Relaxed structures: In0.5Ga0.5P/In0.1875Al0.25Ga0.5625As0.125P0.875 on GaAs(001)

Each layer is strained to the substrate's lattice, and an alloy is one quasirandom cell.

Bulk In0.1875Al0.25Ga0.5625As0.125P0.875, strained in its (001) plane (4 Al, 2 As, 9 Ga, 3 In and 14 P atoms), relaxed in r2SCAN+rVV10:
32
Lattice="7.9917 0 0 0 7.9917 0 0 0 10.9072" pbc="T T T"
In 0.076 0.031 0.642
Al 0.039 3.963 0.68
Al 3.96 4.006 0.724
Ga 3.912 7.98 0.688
P 6.004 3.904 1.967
As 5.908 0.08 2.053
P 1.992 3.99 2.085
P 2.08 0 2.167
Ga 2.014 2.011 3.438
Ga 5.981 2.052 3.459
In 5.992 5.931 3.481
Ga 2.012 5.978 3.46
P 0.021 2.006 4.763
P 3.977 2.021 4.784
P 0.108 5.992 4.869
P 3.9 5.982 4.888
Ga 0.034 0.027 6.125
Ga 3.963 0.035 6.138
Al 0.038 3.976 6.13
Ga 3.954 3.969 6.142
P 6.001 0.084 7.403
P 5.988 3.911 7.374
P 1.991 0.008 7.509
P 2.004 3.99 7.483
Ga 1.973 2.018 8.795
Al 6.017 2.012 8.784
Ga 2.011 5.972 8.834
In 5.973 5.98 8.838
P 0.01 2.104 10.106
As 3.978 2.005 10.192
P 0.101 5.887 10.215
P 3.889 5.986 10.298

A superlattice of the two layers (6 Al, 3 As, 25 Ga, 17 In and 45 P atoms), relaxed in r2SCAN:
96
Lattice="7.9917 0 0 0 7.9917 0 0 0 33.3587" pbc="T T T"
Ga 0.01 3.993 0.648
Ga 3.997 -0.001 0.65
In 7.984 0.013 0.684
Ga 3.984 3.998 0.686
P 1.99 3.968 1.96
P 5.997 4.077 1.982
P 2.116 0.027 2.05
P 5.872 7.901 2.093
Ga 5.953 5.951 3.45
In 5.956 2.03 3.494
In 2.031 5.961 3.497
In 2.043 2.032 3.555
P 7.868 5.992 4.829
P 7.979 1.989 4.982
P 4.115 5.884 4.951
P 4.017 2.107 5.108
Ga 4.043 4.042 6.441
In 7.951 4.038 6.431
In 4.037 7.947 6.44
In 7.941 7.939 6.437
P 2.106 4.107 7.795
P 5.889 4.003 7.917
P 1.992 7.878 7.91
P 5.99 0.002 8.032
In 2.03 2.031 9.265
Ga 5.954 2.034 9.282
Ga 2.034 5.956 9.258
Ga 5.963 5.966 9.268
P 7.989 5.885 10.517
P 7.879 2.111 10.633
P 4.004 5.996 10.623
P 4.102 1.988 10.74
Ga 4.033 4.033 11.972
Ga 7.941 4.041 11.985
Ga 4.041 7.945 12.016
In 7.951 7.954 11.981
P 2.005 4.013 13.195
P 2.094 7.975 13.332
P 5.967 4.107 13.362
P 5.903 7.872 13.478
In 2.04 2.048 14.758
In 5.949 2.028 14.831
In 2.032 5.942 14.816
Ga 5.947 5.951 14.864
P 7.902 5.871 16.21
P 0.031 2.111 16.252
P 4.072 5.962 16.342
P 3.957 2.015 16.385
In 0.048 7.98 17.6
Ga 3.95 7.986 17.637
Al 0.004 3.992 17.656
Al 3.994 3.989 17.697
As 5.91 0.09 19.043
P 6.004 3.897 18.971
P 1.994 4.025 19.019
P 2.088 7.965 19.088
Ga 2.014 2.012 20.351
Ga 5.987 2.054 20.447
Ga 2.023 5.981 20.421
In 5.988 5.935 20.455
P 0.04 2.007 21.716
P 3.965 2.021 21.734
P 0.115 5.993 21.823
P 3.898 5.985 21.858
Ga 0.042 0.028 23.073
Ga 3.959 0.041 23.095
Al 0.044 3.977 23.082
Ga 3.949 3.967 23.1
P 6.006 0.087 24.347
P 5.991 3.911 24.325
P 2.001 3.992 24.441
P 1.989 0.009 24.461
Ga 1.971 2.016 25.742
Al 6.023 2.011 25.73
Ga 2.008 5.978 25.784
In 5.977 5.986 25.789
As 3.979 1.998 27.125
P 0.013 2.1 27.053
P 0.105 5.895 27.173
P 3.887 5.999 27.243
In 0.079 0.038 28.515
Al 0.046 3.959 28.528
Al 3.958 4.004 28.543
Ga 3.903 7.989 28.551
P 5.991 3.904 29.776
As 5.903 0.09 29.914
P 2.013 3.975 29.92
P 2.081 0.015 30.052
Ga 2.036 2.037 31.333
Ga 5.961 2.083 31.292
In 5.979 5.913 31.299
Ga 2.031 5.954 31.291
P 7.974 2.097 32.585
P 0.108 5.902 32.646
P 4.018 2.03 32.692
P 3.904 5.97 32.733
